Relaxed structures: Ge0.875Sn0.125/Si on Si0.375Ge0.625(001)

Each layer is strained to the substrate's lattice, and an alloy is one quasirandom cell.

A superlattice of the two layers (Ge43Si48Sn5), relaxed in r2SCAN:
96
Lattice="7.8743 0 0 0 7.8743 0 0 0 33.7311" pbc="T T T"
Ge 3.957 3.936 0.747
Ge 7.857 3.963 0.717
Ge 7.871 7.843 0.738
Ge 3.946 7.871 0.767
Ge 1.955 3.965 2.132
Ge 5.923 3.95 2.207
Ge 1.957 7.844 2.186
Ge 5.924 7.853 2.211
Ge 1.887 1.995 3.518
Ge 5.994 1.965 3.616
Ge 1.983 5.873 3.641
Ge 5.897 5.9 3.689
Ge 0.053 1.99 5.086
Sn 3.893 1.984 5.099
Ge 0.026 5.882 5.085
Ge 3.917 5.872 5.146
Ge 0.104 7.864 6.479
Ge 0.028 3.947 6.574
Ge 3.812 7.794 6.606
Ge 3.922 3.995 6.701
Sn 5.934 0.05 8.018
Ge 5.95 3.916 8.038
Ge 1.936 3.97 8.12
Ge 1.918 7.833 8.107
Ge 1.889 1.963 9.505
Ge 6.004 2.066 9.58
Ge 1.944 5.904 9.633
Sn 5.901 5.839 9.728
Ge 0.03 1.991 11.085
Sn 3.925 1.987 11.091
Ge 0.104 5.893 11.192
Ge 3.812 5.89 11.215
Ge 0.023 0.009 12.558
Ge 0.049 3.934 12.595
Ge 3.889 3.993 12.71
Ge 3.914 7.819 12.673
Ge 5.942 3.972 14.034
Ge 5.942 7.841 14.032
Ge 1.929 3.944 14.13
Ge 1.93 7.872 14.08
Ge 5.992 1.969 15.418
Ge 1.878 1.958 15.498
Ge 5.933 5.907 15.535
Ge 1.941 5.92 15.559
Sn 3.957 1.966 16.987
Ge 7.852 1.965 16.986
Ge 3.943 5.912 16.98
Ge 7.868 5.911 17.018
Si 7.863 0.004 18.394
Si 7.867 3.936 18.386
Si 3.943 4.032 18.455
Si 3.946 7.781 18.464
Si 1.954 3.954 19.742
Si 1.953 7.859 19.745
Si 5.92 3.958 19.755
Si 5.92 7.855 19.763
Si 1.971 1.97 21.066
Si 5.903 1.971 21.073
Si 1.944 5.905 21.099
Si 5.93 5.905 21.112
Si 0.002 1.969 22.408
Si 3.936 1.969 22.411
Si 3.935 5.905 22.413
Si 0.003 5.905 22.455
Si 3.937 0.001 23.75
Si 0.002 0.009 23.763
Si 0.002 3.928 23.763
Si 3.936 3.936 23.75
Si 1.972 0.003 25.092
Si 5.904 0.003 25.091
Si 1.972 3.933 25.092
Si 5.904 3.933 25.09
Si 1.972 1.969 26.427
Si 5.904 1.968 26.428
Si 1.97 5.904 26.423
Si 5.907 5.905 26.424
Si 0.003 1.968 27.76
Si 3.937 1.968 27.76
Si 0.002 5.904 27.761
Si 3.937 5.904 27.76
Si 0.004 0 29.095
Si 3.936 0.002 29.091
Si 0.003 3.935 29.098
Si 3.937 3.933 29.095
Si 1.973 0.001 30.433
Si 5.904 0.003 30.42
Si 1.973 3.932 30.435
Si 5.904 3.932 30.429
Si 5.899 5.909 31.746
Si 1.97 1.965 31.779
Si 5.908 1.962 31.768
Si 1.979 5.905 31.764
Si 3.945 1.962 33.107
Si 7.87 1.962 33.108
Si 3.949 5.908 33.101
Si 7.866 5.908 33.058
